Relaxed structures: H in Pt

A learned potential found and relaxed each structure, and DFT relaxed its atoms further wherever its forces called for that.

Bulk Pt with one H atom (HPt108), relaxed in r2SCAN:
109
Lattice="11.8194 0 0 0 11.8194 0 0 0 11.8194" pbc="T T T"
Pt 3.946 0 0.003
Pt 7.882 0.003 0.005
Pt 5.911 1.973 0.005
Pt 9.846 1.975 0.003
Pt -0.001 3.947 0.003
Pt 7.879 3.943 0.004
Pt 3.96 3.961 0.001
Pt 1.971 5.912 0.005
Pt 5.915 5.916 0.004
Pt 9.85 5.915 0.004
Pt 0.001 7.883 0.005
Pt 3.942 7.88 0.004
Pt 7.877 7.879 0.004
Pt 1.974 9.848 0.003
Pt 9.832 9.834 0.001
Pt 5.913 9.852 0.004
H 0.986 0.988 0.99
Pt 5.911 0.003 1.975
Pt 9.846 0 1.978
Pt 3.946 1.975 1.978
Pt 7.882 1.973 1.975
Pt 11.765 2.028 2.031
Pt 1.974 3.947 1.978
Pt 5.913 3.943 1.976
Pt 9.832 3.961 1.98
Pt 0.001 5.912 1.975
Pt 3.942 5.915 1.976
Pt 7.877 5.916 1.976
Pt 1.971 7.883 1.975
Pt 5.915 7.879 1.976
Pt 9.85 7.88 1.976
Pt -0.001 9.848 1.978
Pt 3.96 9.834 1.98
Pt 7.879 9.852 1.976
Pt 2.027 11.767 2.031
Pt -0.001 0 3.95
Pt 7.879 0.002 3.946
Pt 1.974 1.975 3.95
Pt 5.913 1.974 3.946
Pt 3.94 3.942 3.944
Pt 7.876 3.946 3.949
Pt 1.972 5.915 3.946
Pt 5.91 5.912 3.947
Pt 9.847 5.917 3.949
Pt 0 7.88 3.946
Pt 3.945 7.878 3.949
Pt 7.882 7.883 3.947
Pt 5.916 9.849 3.949
Pt 9.852 9.853 3.944
Pt 9.832 1.977 3.964
Pt 11.817 3.961 3.964
Pt 1.975 9.834 3.964
Pt 3.96 11.818 3.964
Pt 1.971 0.003 5.915
Pt 5.915 0.002 5.919
Pt 9.85 0.002 5.917
Pt 0.001 1.973 5.915
Pt 3.942 1.974 5.917
Pt 7.877 1.974 5.919
Pt 1.972 3.943 5.917
Pt 5.91 3.944 5.914
Pt 9.847 3.946 5.92
Pt 0 5.916 5.919
Pt 3.942 5.912 5.914
Pt 7.88 5.914 5.917
Pt 1.972 7.879 5.919
Pt 5.912 7.881 5.917
Pt 9.85 7.883 5.914
Pt 3.945 9.849 5.92
Pt 0 9.852 5.917
Pt 7.882 9.851 5.914
Pt 0.001 0.003 7.886
Pt 3.942 0.002 7.883
Pt 7.877 0.002 7.881
Pt 1.971 1.973 7.886
Pt 5.915 1.974 7.881
Pt 9.85 1.974 7.883
Pt 0 3.943 7.883
Pt 3.945 3.946 7.88
Pt 7.882 3.944 7.886
Pt 1.972 5.916 7.881
Pt 5.912 5.914 7.884
Pt 9.85 5.912 7.886
Pt 0 7.879 7.881
Pt 3.942 7.883 7.886
Pt 7.88 7.881 7.884
Pt 9.847 9.849 7.88
Pt 1.972 9.852 7.883
Pt 5.91 9.851 7.886
Pt 3.96 1.977 9.836
Pt 1.975 3.961 9.836
Pt 11.817 9.834 9.836
Pt 9.832 11.818 9.836
Pt 1.974 0 9.85
Pt 5.913 0.002 9.854
Pt -0.001 1.975 9.85
Pt 7.879 1.974 9.854
Pt 5.916 3.946 9.851
Pt 9.852 3.942 9.856
Pt 0 5.915 9.854
Pt 3.945 5.917 9.851
Pt 7.882 5.912 9.854
Pt 1.972 7.88 9.854
Pt 5.91 7.883 9.854
Pt 9.847 7.878 9.851
Pt 7.876 9.849 9.851
Pt 3.94 9.853 9.856
Pt 2.027 2.028 11.77
Pt 11.765 11.767 11.77

Bulk Pt with one H atom (HPt108), relaxed in r2SCAN:
109
Lattice="11.8194 0 0 0 11.8194 0 0 0 11.8194" pbc="T T T"
Pt 7.882 0 0.009
Pt 1.946 2.036 0.031
Pt 5.918 1.978 0.009
Pt 9.846 1.975 0.009
Pt 3.946 3.95 0.009
Pt 7.88 3.944 0.007
Pt 11.804 3.958 0.009
Pt 1.968 5.914 0.009
Pt 5.913 5.912 0.007
Pt 9.843 5.913 0.007
Pt 3.943 7.878 0.009
Pt 7.882 7.874 0.007
Pt 11.81 7.873 0.009
Pt 1.96 9.818 0.017
Pt 5.927 9.835 0.009
Pt 9.842 9.842 0.009
Pt 4.005 11.797 0.031
Pt 11.786 11.811 0.017
Pt 5.927 -0.001 1.992
Pt 9.842 0 1.986
Pt 3.943 1.975 1.985
Pt 7.881 1.974 1.98
Pt 11.808 1.976 1.988
Pt 5.91 3.942 1.979
Pt 9.844 3.944 1.981
Pt 1.967 3.958 1.992
Pt 3.942 5.913 1.98
Pt 7.877 5.909 1.981
Pt 11.813 5.913 1.983
Pt 1.968 7.873 1.986
Pt 5.913 7.876 1.981
Pt 9.845 7.877 1.982
Pt 3.945 9.84 1.988
Pt 7.882 9.845 1.983
Pt 11.812 9.844 1.984
Pt 1.96 11.811 2.01
Pt 3.943 0 3.95
Pt 1.968 1.975 3.95
Pt 7.882 0.001 3.954
Pt 11.81 0 3.954
Pt 5.911 1.973 3.95
Pt 9.845 1.975 3.951
Pt 3.941 3.943 3.95
Pt 7.876 3.941 3.95
Pt 11.815 3.944 3.952
Pt 1.969 5.913 3.954
Pt 5.91 5.908 3.95
Pt 9.844 5.909 3.952
Pt 3.943 7.876 3.951
Pt 7.877 7.876 3.952
Pt 11.814 7.877 3.951
Pt 1.968 9.842 3.954
Pt 5.913 9.846 3.952
Pt 9.845 9.845 3.951
Pt 1.968 0 5.914
Pt 5.913 0.001 5.916
Pt 9.843 0.001 5.914
Pt 3.939 1.971 5.916
Pt 7.877 1.974 5.919
Pt 11.817 1.974 5.915
Pt 1.969 3.944 5.916
Pt 5.908 3.939 5.92
Pt 9.846 3.941 5.92
Pt 3.942 5.908 5.919
Pt 7.876 5.907 5.92
Pt 11.815 5.909 5.919
Pt 1.969 7.874 5.914
Pt 5.91 7.877 5.92
Pt 9.844 7.876 5.919
Pt 3.942 9.848 5.915
Pt 7.877 9.847 5.919
Pt 11.813 9.845 5.914
Pt 7.88 0.001 7.884
Pt 11.804 -0.001 7.869
Pt 1.967 1.978 7.878
Pt 5.909 1.97 7.887
Pt 9.846 1.973 7.885
Pt 3.939 3.941 7.887
Pt 7.876 3.939 7.889
Pt 11.817 3.942 7.886
Pt 1.969 5.912 7.884
Pt 5.908 5.908 7.889
Pt 9.846 5.908 7.887
Pt 3.941 7.877 7.885
Pt 7.876 7.877 7.887
Pt 11.815 7.876 7.883
Pt 1.967 9.835 7.869
Pt 5.91 9.848 7.886
Pt 9.844 9.846 7.883
Pt 3.946 11.818 7.878
Pt 1.946 11.797 9.791
Pt 9.846 0 9.853
Pt 3.942 1.974 9.854
Pt 7.88 1.971 9.857
Pt 11.811 1.975 9.853
Pt 1.967 3.95 9.85
Pt 5.909 3.941 9.857
Pt 9.846 3.943 9.855
Pt 3.939 5.912 9.857
Pt 7.877 5.908 9.854
Pt 11.817 5.913 9.854
Pt 1.968 7.878 9.853
Pt 5.911 7.877 9.855
Pt 9.845 7.876 9.853
Pt 3.943 9.842 9.853
Pt 7.881 9.848 9.854
Pt 11.808 9.84 9.852
Pt 5.918 11.818 9.85
H 2.301 0.332 11.495

Bulk Pt with one H atom (HPt107), relaxed in r2SCAN:
108
Lattice="11.8194 0 0 0 11.8194 0 0 0 11.8194" pbc="T T T"
Pt 3.935 0.019 0.022
Pt 7.882 0.009 0.013
Pt 1.923 1.948 0.018
Pt 9.898 1.925 0.01
Pt 5.909 1.985 0.016
Pt 11.814 3.941 0.013
Pt 3.944 3.961 0.015
Pt 7.871 3.952 0.016
Pt 1.964 5.921 0.016
Pt 5.907 5.917 0.016
Pt 9.838 5.914 0.016
Pt 3.94 7.883 0.015
Pt 7.862 7.879 0.015
Pt 11.804 7.888 0.022
Pt 5.902 9.859 0.016
Pt 9.875 9.9 0.018
Pt 1.939 9.884 0.058
Pt 9.898 0.007 1.928
Pt 11.816 1.925 1.928
Pt 1.923 0.015 1.951
Pt 5.909 0.013 1.988
Pt 3.918 1.969 1.972
Pt 7.899 1.963 1.966
Pt 1.95 3.931 1.971
Pt 5.906 3.943 1.988
Pt 9.86 3.924 1.966
Pt 3.929 5.92 1.987
Pt 7.88 5.917 1.988
Pt 11.811 5.914 1.988
Pt 1.95 7.899 1.983
Pt 5.904 7.894 1.987
Pt 9.854 7.905 1.972
Pt 3.924 9.873 1.983
Pt 7.892 9.873 1.971
Pt 11.808 9.9 1.951
Pt 11.814 0.009 3.945
Pt 1.95 1.968 3.934
Pt 5.906 1.985 3.946
Pt 9.86 1.963 3.927
Pt 3.925 3.94 3.943
Pt 7.886 3.937 3.941
Pt 1.967 5.916 3.948
Pt 9.838 5.917 3.946
Pt 3.926 7.897 3.948
Pt 7.883 7.898 3.943
Pt 1.951 9.872 3.94
Pt 5.907 9.856 3.948
Pt 9.856 9.873 3.934
Pt 3.944 0.012 3.964
Pt 7.871 0.013 3.955
Pt 11.81 3.952 3.955
Pt 5.905 5.918 3.952
Pt 11.811 7.879 3.964
Pt 1.964 0.012 5.924
Pt 5.907 0.012 5.92
Pt 9.838 0.013 5.917
Pt 3.929 1.984 5.923
Pt 7.88 1.985 5.92
Pt 11.811 1.985 5.917
Pt 1.967 3.945 5.919
Pt 5.905 3.949 5.922
Pt 9.838 3.943 5.92
Pt 3.933 5.92 5.924
Pt 7.874 5.918 5.922
Pt 11.811 5.917 5.92
Pt 1.965 7.895 5.924
Pt 5.903 7.89 5.924
Pt 9.839 7.894 5.923
Pt 3.928 9.858 5.924
Pt 7.878 9.856 5.919
Pt 11.811 9.859 5.924
Pt 3.94 0.012 7.886
Pt 7.862 0.012 7.882
Pt 11.804 0.019 7.891
Pt 1.95 1.979 7.902
Pt 5.904 1.984 7.898
Pt 9.854 1.969 7.909
Pt 3.926 3.945 7.9
Pt 7.883 3.94 7.901
Pt 11.811 3.961 7.882
Pt 1.965 5.921 7.898
Pt 5.903 5.92 7.893
Pt 9.839 5.92 7.898
Pt 3.922 7.902 7.905
Pt 7.878 7.897 7.9
Pt 11.811 7.883 7.886
Pt 1.948 9.875 7.911
Pt 5.902 9.858 7.898
Pt 9.844 9.873 7.902
Pt 5.902 0.012 9.863
Pt 9.875 0.015 9.903
Pt 1.939 0.055 9.888
Pt 11.808 1.948 9.903
Pt 3.924 1.979 9.876
Pt 7.892 1.968 9.877
Pt 1.951 3.937 9.876
Pt 5.907 3.945 9.86
Pt 9.856 3.931 9.877
Pt 3.928 5.921 9.861
Pt 7.878 5.916 9.86
Pt 11.811 5.921 9.863
Pt 1.948 7.908 9.879
Pt 5.902 7.895 9.861
Pt 9.844 7.899 9.876
Pt 3.916 9.875 9.879
Pt 7.886 9.872 9.876
Pt 11.768 9.884 9.888
H 0.82 11.003 11.006

A periodic bicrystal of Pt with high-angle grain boundaries, with one H atom (HPt88), relaxed in r2SCAN:
89
Lattice="7.8796 0 0 0 8.8097 0 1.9699 1.3214 20.1639" pbc="T T T"
Pt 2.454 3.278 0.026
Pt 6.388 3.278 0.026
Pt 0.481 7.681 0.025
Pt 4.421 7.671 0.001
Pt 2.46 0.644 0.889
Pt 6.383 0.644 0.888
Pt 4.421 5.05 0.882
Pt 0.482 5.054 0.894
Pt 0.481 2.479 1.793
Pt 4.42 2.481 1.799
Pt 2.456 6.884 1.789
Pt 6.385 6.883 1.788
Pt 2.45 4.211 2.783
Pt 6.391 4.21 2.784
Pt 0.481 8.612 2.775
Pt 4.42 8.616 2.789
Pt 2.446 1.557 3.395
Pt 6.395 1.556 3.393
Pt 0.48 5.964 3.394
Pt 4.421 5.959 3.391
Pt 0.479 3.451 4.629
Pt 4.417 3.452 4.629
Pt 2.446 7.858 4.629
Pt 6.389 7.855 4.626
Pt 2.447 1.844 5.857
Pt 6.386 1.847 5.852
Pt 4.416 6.256 5.851
Pt 8.356 6.257 5.854
Pt 2.446 4.502 6.447
Pt 6.387 4.503 6.448
Pt 4.418 8.907 6.456
Pt 8.355 8.908 6.457
Pt 4.417 2.754 7.458
Pt 8.357 2.754 7.458
Pt 2.447 7.162 7.459
Pt 6.386 7.16 7.46
Pt 4.417 5.33 8.348
Pt 8.356 5.329 8.349
Pt 2.447 0.922 8.36
Pt 6.386 0.924 8.352
Pt 2.446 3.561 9.205
Pt 6.386 3.561 9.204
Pt 4.421 7.965 9.217
Pt 8.351 7.965 9.217
Pt 4.421 1.783 10.097
Pt 8.351 1.783 10.097
Pt 2.446 6.195 10.087
Pt 6.386 6.193 10.098
Pt 4.418 4.424 10.974
Pt 8.354 4.424 10.974
Pt 2.446 8.823 10.988
Pt 6.386 8.817 11.005
Pt 2.446 2.651 11.822
Pt 6.386 2.652 11.83
Pt 4.417 7.059 11.844
Pt 8.354 7.059 11.844
Pt 2.446 5.231 12.72
Pt 6.385 5.235 12.737
Pt 4.422 9.632 12.74
Pt 8.349 9.632 12.741
Pt 4.412 3.492 13.715
Pt 8.358 3.493 13.717
Pt 2.446 7.897 13.739
Pt 6.385 7.896 13.834
Pt 2.445 1.773 14.326
Pt 6.385 1.775 14.342
Pt 4.399 6.133 14.339
Pt 8.37 6.133 14.339
Pt 2.446 4.495 15.574
Pt 6.387 4.48 15.569
H 6.387 7.872 15.599
Pt 4.329 8.99 15.585
Pt 8.446 8.985 15.586
Pt 2.451 1.938 16.813
Pt 6.392 1.929 16.811
Pt 4.383 6.306 16.811
Pt 8.4 6.308 16.811
Pt 6.39 8.058 17.346
Pt 4.421 3.665 17.434
Pt 8.36 3.665 17.433
Pt 2.452 8.075 17.442
Pt 2.451 5.39 18.439
Pt 6.391 5.404 18.405
Pt 4.425 9.806 18.419
Pt 8.356 9.806 18.419
Pt 2.451 2.82 19.331
Pt 6.391 2.828 19.323
Pt 4.422 7.23 19.315
Pt 8.36 7.23 19.316

A periodic bicrystal of Pt with high-angle grain boundaries, with one H atom (HPt88), relaxed in r2SCAN:
89
Lattice="7.8796 0 0 0 8.8097 0 1.9699 1.3214 20.1639" pbc="T T T"
Pt 2.408 3.34 0.005
Pt 6.35 3.342 0.003
Pt 0.443 7.752 0.02
Pt 4.377 7.751 0.017
Pt 2.412 0.716 0.879
Pt 6.353 0.716 0.879
Pt 0.44 5.118 0.871
Pt 4.379 5.117 0.871
Pt 0.443 2.547 1.776
Pt 4.383 2.547 1.777
Pt 2.413 6.952 1.782
Pt 6.351 6.952 1.783
Pt 2.417 4.275 2.767
Pt 6.357 4.278 2.764
Pt 0.448 8.682 2.774
Pt 4.389 8.682 2.774
Pt 2.411 1.624 3.379
Pt 6.35 1.629 3.379
Pt 0.441 6.026 3.376
Pt 4.378 6.026 3.376
Pt 0.468 3.483 4.614
Pt 4.409 3.484 4.614
Pt 2.439 7.887 4.616
Pt 6.38 7.894 4.618
Pt 2.461 1.839 5.842
Pt 6.4 1.836 5.845
Pt 4.432 6.244 5.841
Pt 8.369 6.243 5.84
Pt 2.458 4.493 6.437
Pt 6.397 4.491 6.438
Pt 4.426 8.897 6.442
Pt 8.368 8.896 6.441
Pt 4.428 2.744 7.442
Pt 8.37 2.744 7.442
Pt 2.46 7.148 7.441
Pt 6.4 7.149 7.441
Pt 2.46 0.91 8.337
Pt 6.401 0.91 8.341
Pt 4.431 5.315 8.337
Pt 8.375 5.314 8.336
Pt 2.461 3.541 9.192
Pt 6.403 3.541 9.19
Pt 4.433 7.945 9.192
Pt 8.372 7.945 9.193
Pt 4.431 1.762 10.078
Pt 8.372 1.762 10.079
Pt 2.461 6.168 10.081
Pt 6.409 6.164 10.071
Pt 4.433 4.39 10.958
Pt 8.374 4.391 10.965
Pt 2.462 8.796 10.959
Pt 6.408 8.795 10.966
Pt 2.461 2.617 11.818
Pt 6.401 2.623 11.817
Pt 4.447 7.021 11.808
Pt 8.366 7.027 11.825
Pt 2.467 5.191 12.715
Pt 6.401 5.196 12.712
Pt 4.441 9.606 12.709
Pt 8.365 9.604 12.729
Pt 8.367 3.433 13.71
Pt 4.43 3.461 13.715
Pt 2.502 7.86 13.666
Pt 6.406 7.861 13.736
Pt 2.474 1.714 14.325
Pt 6.38 1.717 14.328
Pt 4.445 6.107 14.327
Pt 8.36 6.065 14.334
H 9.336 7.735 15.023
Pt 2.451 4.484 15.548
Pt 6.376 4.504 15.562
Pt 4.419 8.897 15.559
Pt 8.306 9.039 15.651
Pt 2.422 1.977 16.795
Pt 6.339 1.993 16.801
Pt 4.369 6.387 16.792
Pt 8.294 6.387 16.812
Pt 4.381 3.737 17.403
Pt 8.331 3.731 17.405
Pt 6.336 8.139 17.435
Pt 2.417 8.138 17.454
Pt 2.405 5.462 18.393
Pt 6.341 5.455 18.4
Pt 4.382 9.872 18.409
Pt 8.318 9.88 18.418
Pt 2.413 2.89 19.304
Pt 6.35 2.889 19.308
Pt 4.378 7.29 19.31
Pt 8.314 7.297 19.314

A periodic bicrystal of Pt with high-angle grain boundaries, with one H atom (HPt88), relaxed in r2SCAN:
89
Lattice="7.8796 0 0 0 8.8097 0 1.9699 1.3214 20.1639" pbc="T T T"
Pt 2.455 0.705 0.852
Pt 6.386 0.713 0.868
Pt 0.479 5.115 0.869
Pt 4.418 5.117 0.861
Pt 0.469 2.544 1.766
Pt 4.418 2.548 1.758
Pt 6.383 6.944 1.763
Pt 2.449 6.954 1.768
Pt 6.363 4.29 2.733
Pt 0.464 8.691 2.744
Pt 2.431 4.28 2.751
Pt 4.436 8.661 2.762
Pt 2.474 1.598 3.343
Pt 6.367 1.639 3.378
Pt 4.405 6.023 3.378
Pt 0.473 6.065 3.368
H 1.258 2.169 4.561
Pt 4.386 3.469 4.611
Pt 2.44 7.866 4.613
Pt 6.388 7.892 4.62
Pt 8.214 3.626 4.654
Pt 4.395 6.21 5.846
Pt 2.484 1.759 5.882
Pt 6.361 1.807 5.855
Pt 8.344 6.222 5.852
Pt 2.438 4.455 6.461
Pt 6.338 4.473 6.493
Pt 4.436 8.845 6.466
Pt 8.341 8.863 6.479
Pt 4.408 2.725 7.473
Pt 8.344 2.722 7.453
Pt 2.438 7.133 7.458
Pt 6.377 7.124 7.461
Pt 2.443 0.893 8.375
Pt 6.38 0.898 8.363
Pt 4.403 5.308 8.361
Pt 8.35 5.3 8.353
Pt 2.435 3.529 9.211
Pt 6.379 3.534 9.222
Pt 4.411 7.935 9.219
Pt 8.349 7.934 9.217
Pt 4.411 1.754 10.105
Pt 8.347 1.755 10.1
Pt 2.438 6.159 10.099
Pt 6.38 6.16 10.1
Pt 4.406 4.385 10.986
Pt 8.351 4.386 10.984
Pt 2.439 8.788 10.991
Pt 6.379 8.789 10.989
Pt 2.437 2.615 11.838
Pt 6.379 2.616 11.839
Pt 4.409 7.019 11.84
Pt 8.348 7.02 11.84
Pt 2.439 5.186 12.734
Pt 6.379 5.186 12.733
Pt 4.408 9.591 12.737
Pt 8.349 9.59 12.735
Pt 4.409 3.436 13.74
Pt 8.349 3.436 13.74
Pt 2.439 7.84 13.745
Pt 6.378 7.839 13.745
Pt 2.438 1.686 14.336
Pt 6.378 1.685 14.334
Pt 4.408 6.088 14.337
Pt 8.348 6.089 14.335
Pt 2.443 4.489 15.559
Pt 6.383 4.486 15.556
Pt 4.412 8.893 15.559
Pt 8.351 8.893 15.558
Pt 2.449 1.977 16.796
Pt 6.389 1.976 16.794
Pt 4.42 6.384 16.796
Pt 8.362 6.381 16.795
Pt 4.419 3.728 17.4
Pt 8.357 3.728 17.401
Pt 2.447 8.134 17.405
Pt 6.389 8.132 17.403
Pt 2.453 5.455 18.39
Pt 6.388 5.456 18.389
Pt 4.42 9.859 18.388
Pt 8.359 9.861 18.391
Pt 2.448 2.882 19.296
Pt 6.391 2.884 19.296
Pt 4.419 7.288 19.3
Pt 8.362 7.289 19.297
Pt 4.416 4.659 20.161
Pt 8.36 4.661 20.151
Pt 2.449 9.066 20.16
Pt 6.391 9.065 20.158

A periodic bicrystal of Pt with high-angle grain boundaries, with one H atom (HPt87), relaxed in r2SCAN:
88
Lattice="7.8796 0 0 0 8.8097 0 1.9699 1.3214 20.1639" pbc="T T T"
Pt 6.406 3.366 0.023
Pt 0.523 5.13 0.823
Pt 4.402 5.132 0.825
Pt 2.46 0.733 0.879
Pt 6.403 0.737 0.881
Pt 6.402 6.956 1.745
Pt 0.504 2.571 1.789
Pt 4.416 2.57 1.788
Pt 2.46 6.959 1.758
Pt 6.397 4.292 2.741
Pt 2.455 4.299 2.77
Pt 0.486 8.69 2.766
Pt 4.426 8.69 2.764
Pt 2.461 1.641 3.394
Pt 6.4 1.642 3.386
Pt 0.486 6.035 3.369
Pt 4.437 6.037 3.363
Pt 0.464 3.493 4.635
Pt 4.413 3.487 4.626
Pt 2.44 7.902 4.623
Pt 6.381 7.904 4.621
Pt 4.393 6.233 5.841
Pt 2.421 1.82 5.869
Pt 6.361 1.82 5.866
Pt 8.332 6.237 5.85
Pt 2.425 4.482 6.458
Pt 6.364 4.482 6.458
Pt 4.394 8.881 6.483
Pt 8.333 8.88 6.488
Pt 4.392 2.74 7.47
Pt 8.331 2.738 7.475
Pt 2.425 7.139 7.473
Pt 6.359 7.138 7.474
Pt 2.423 0.904 8.385
Pt 6.357 0.902 8.384
Pt 4.389 5.321 8.358
Pt 8.331 5.322 8.37
Pt 6.352 3.55 9.223
Pt 2.423 3.55 9.224
Pt 4.388 7.938 9.254
Pt 8.328 7.941 9.253
Pt 4.39 1.772 10.122
Pt 8.327 1.768 10.121
Pt 2.432 6.173 10.14
Pt 6.342 6.173 10.138
Pt 4.387 4.413 11.014
Pt 8.322 4.41 10.997
Pt 2.43 8.797 11.033
Pt 6.34 8.796 11.031
Pt 2.431 2.648 11.855
Pt 6.339 2.649 11.863
Pt 8.323 7.033 11.877
Pt 4.384 7.023 11.958
Pt 2.46 5.226 12.807
Pt 6.311 5.229 12.811
Pt 4.386 9.616 12.78
Pt 8.32 9.617 12.755
Pt 8.325 3.457 13.702
Pt 4.378 3.521 13.817
Pt 2.411 7.864 13.808
Pt 6.352 7.856 13.807
Pt 2.415 1.72 14.354
Pt 6.343 1.721 14.362
Pt 8.328 6.083 14.352
Pt 4.349 6.184 14.69
Pt 6.409 4.43 15.63
Pt 2.427 4.458 15.613
Pt 4.416 8.781 15.608
Pt 8.346 8.894 15.599
H 5.396 5.828 15.951
Pt 2.467 1.941 16.824
Pt 6.421 1.936 16.836
Pt 8.392 6.383 16.809
Pt 4.425 3.733 17.401
Pt 2.507 8.095 17.383
Pt 6.361 8.097 17.392
Pt 8.379 3.754 17.496
Pt 2.565 5.506 18.282
Pt 6.324 5.505 18.31
Pt 4.434 9.848 18.402
Pt 8.382 9.899 18.445
Pt 4.435 7.26 19.146
Pt 2.479 2.934 19.308
Pt 6.39 2.931 19.313
Pt 8.376 7.294 19.283
Pt 4.43 4.687 20.135
Pt 2.484 9.066 20.148
Pt 6.384 9.068 20.148

A periodic bicrystal of Pt with high-angle grain boundaries, with one H atom (HPt96), relaxed in r2SCAN:
97
Lattice="8.3576 0 0 0 8.3576 0 0 -0.8358 21.7002" pbc="T T T"
Pt 0.694 1.098 0.404
Pt 3.473 1.098 0.404
Pt 6.262 1.09 0.397
Pt 2.084 3.439 0.975
Pt 4.873 3.42 0.981
Pt 7.651 3.42 0.981
Pt 0.694 5.834 1.585
Pt 3.473 5.834 1.585
Pt 6.262 5.826 1.573
Pt 4.852 8.117 2.361
Pt 7.673 8.117 2.361
Pt 2.084 8.152 2.397
Pt 6.262 2.004 3.084
Pt 0.691 2.058 3.064
Pt 3.476 2.058 3.064
Pt 2.084 4.401 3.544
Pt 4.868 4.401 3.525
Pt 7.657 4.401 3.525
Pt 6.262 6.647 4.197
Pt 0.693 6.69 4.209
Pt 3.475 6.69 4.209
H 6.262 0.794 4.332
Pt 2.084 2.56 5.378
Pt 4.842 2.617 5.401
Pt 7.683 2.617 5.401
Pt 0.693 0.26 6
Pt 3.474 0.26 6
Pt 6.262 0.27 5.975
Pt 2.084 6.289 6.527
Pt 4.868 6.291 6.532
Pt 7.657 6.291 6.532
Pt 0.696 4.031 7.207
Pt 3.471 4.031 7.207
Pt 6.262 4.032 7.204
Pt 2.084 1.702 7.97
Pt 4.871 1.702 7.972
Pt 7.654 1.702 7.972
Pt 0.691 7.706 8.596
Pt 3.477 7.706 8.596
Pt 6.262 7.705 8.588
Pt 2.084 5.369 9.171
Pt 4.872 5.374 9.179
Pt 7.653 5.374 9.179
Pt 0.691 3.073 9.91
Pt 3.476 3.073 9.91
Pt 6.262 3.072 9.909
Pt 2.084 0.759 10.578
Pt 4.872 0.754 10.577
Pt 7.653 0.754 10.577
Pt 0.692 6.761 11.158
Pt 3.476 6.761 11.158
Pt 6.262 6.757 11.173
Pt 2.084 4.447 11.834
Pt 4.87 4.445 11.835
Pt 7.655 4.445 11.835
Pt 0.69 2.154 12.568
Pt 3.477 2.154 12.568
Pt 6.262 2.152 12.569
Pt 2.084 -0.181 13.134
Pt 4.869 -0.181 13.137
Pt 7.656 -0.181 13.137
Pt 0.69 5.819 13.766
Pt 3.477 5.819 13.766
Pt 6.262 5.815 13.774
Pt 2.084 3.499 14.548
Pt 4.868 3.497 14.549
Pt 7.656 3.497 14.549
Pt 0.691 1.237 15.211
Pt 3.476 1.237 15.211
Pt 6.262 1.237 15.213
Pt 2.084 7.259 15.721
Pt 4.87 7.258 15.723
Pt 7.655 7.258 15.723
Pt 0.691 4.958 16.359
Pt 3.477 4.958 16.359
Pt 6.262 4.956 16.358
Pt 2.084 0.791 17.528
Pt 4.869 0.792 17.528
Pt 7.656 0.792 17.528
Pt 0.691 3.08 18.168
Pt 3.476 3.08 18.168
Pt 6.262 3.079 18.168
Pt 2.084 5.417 18.664
Pt 4.87 5.413 18.668
Pt 7.655 5.413 18.668
Pt 0.691 -0.678 19.33
Pt 3.476 -0.678 19.33
Pt 6.262 -0.679 19.325
Pt 2.084 1.632 20.13
Pt 4.868 1.629 20.13
Pt 7.657 1.629 20.13
Pt 0.691 4.031 20.739
Pt 3.476 4.031 20.739
Pt 6.262 4.018 20.741
Pt 2.084 6.371 21.316
Pt 4.871 6.366 21.307
Pt 7.654 6.366 21.307

A periodic bicrystal of Pt with high-angle grain boundaries, with one H atom (HPt96), relaxed in r2SCAN:
97
Lattice="8.3576 0 0 0 8.3576 0 0 -0.8358 21.7002" pbc="T T T"
Pt 0.702 1.128 0.416
Pt 3.488 1.133 0.423
Pt 6.274 1.133 0.423
Pt 2.094 3.469 0.989
Pt 4.881 3.473 0.996
Pt 7.668 3.469 0.989
Pt 0.702 5.87 1.602
Pt 3.487 5.87 1.609
Pt 6.275 5.87 1.609
Pt 2.094 8.182 2.403
Pt 4.881 8.182 2.407
Pt 7.667 8.182 2.403
Pt 0.702 2.09 3.063
Pt 3.487 2.09 3.065
Pt 6.275 2.09 3.065
Pt 2.095 4.423 3.564
Pt 4.881 4.424 3.567
Pt 7.666 4.423 3.564
Pt 0.702 6.711 4.204
Pt 3.487 6.713 4.205
Pt 6.275 6.713 4.205
Pt 2.094 2.545 5.373
Pt 4.881 2.546 5.374
Pt 7.668 2.545 5.373
Pt 0.702 0.245 6.011
Pt 3.488 0.247 6.009
Pt 6.274 0.247 6.009
Pt 2.094 6.267 6.52
Pt 4.881 6.267 6.517
Pt 7.667 6.267 6.52
Pt 0.702 4.006 7.184
Pt 3.486 4.008 7.181
Pt 6.275 4.008 7.181
Pt 2.095 1.687 7.966
Pt 4.881 1.692 7.959
Pt 7.666 1.687 7.966
Pt 0.702 7.687 8.598
Pt 3.487 7.688 8.592
Pt 6.275 7.688 8.592
Pt 2.095 5.352 9.162
Pt 4.881 5.355 9.156
Pt 7.667 5.352 9.162
Pt 0.702 3.059 9.899
Pt 3.487 3.064 9.896
Pt 6.275 3.064 9.896
Pt 2.094 0.748 10.576
Pt 7.667 0.748 10.576
Pt 4.881 0.757 10.555
Pt 3.49 6.752 11.147
Pt 6.272 6.752 11.147
Pt 0.702 6.748 11.153
Pt 2.093 4.434 11.822
Pt 4.881 4.434 11.818
Pt 7.669 4.434 11.822
Pt 0.702 2.143 12.568
Pt 3.488 2.146 12.559
Pt 6.274 2.146 12.559
Pt 2.095 -0.195 13.131
Pt 4.881 -0.18 13.113
Pt 7.667 -0.195 13.131
Pt 3.485 5.801 13.746
Pt 6.276 5.801 13.746
Pt 0.702 5.807 13.76
Pt 2.093 3.492 14.542
Pt 4.881 3.487 14.546
Pt 7.668 3.492 14.542
Pt 0.702 1.235 15.21
Pt 3.483 1.227 15.2
Pt 6.279 1.227 15.2
Pt 4.881 7.218 15.665
Pt 2.087 7.258 15.722
Pt 7.675 7.258 15.722
Pt 3.48 4.938 16.356
Pt 6.282 4.938 16.356
Pt 0.702 4.957 16.359
H 4.881 7.457 17.33
Pt 2.093 0.813 17.53
Pt 4.881 0.842 17.545
Pt 7.669 0.813 17.53
Pt 0.702 3.105 18.186
Pt 3.483 3.103 18.196
Pt 6.279 3.103 18.196
Pt 2.094 5.448 18.67
Pt 4.881 5.426 18.693
Pt 7.668 5.448 18.67
Pt 0.702 -0.649 19.342
Pt 3.474 -0.647 19.377
Pt 6.288 -0.647 19.377
Pt 2.092 1.662 20.143
Pt 7.67 1.662 20.143
Pt 4.881 1.672 20.158
Pt 0.702 4.063 20.754
Pt 3.485 4.069 20.763
Pt 6.277 4.069 20.763
Pt 2.092 6.399 21.335
Pt 4.881 6.403 21.344
Pt 7.67 6.399 21.335
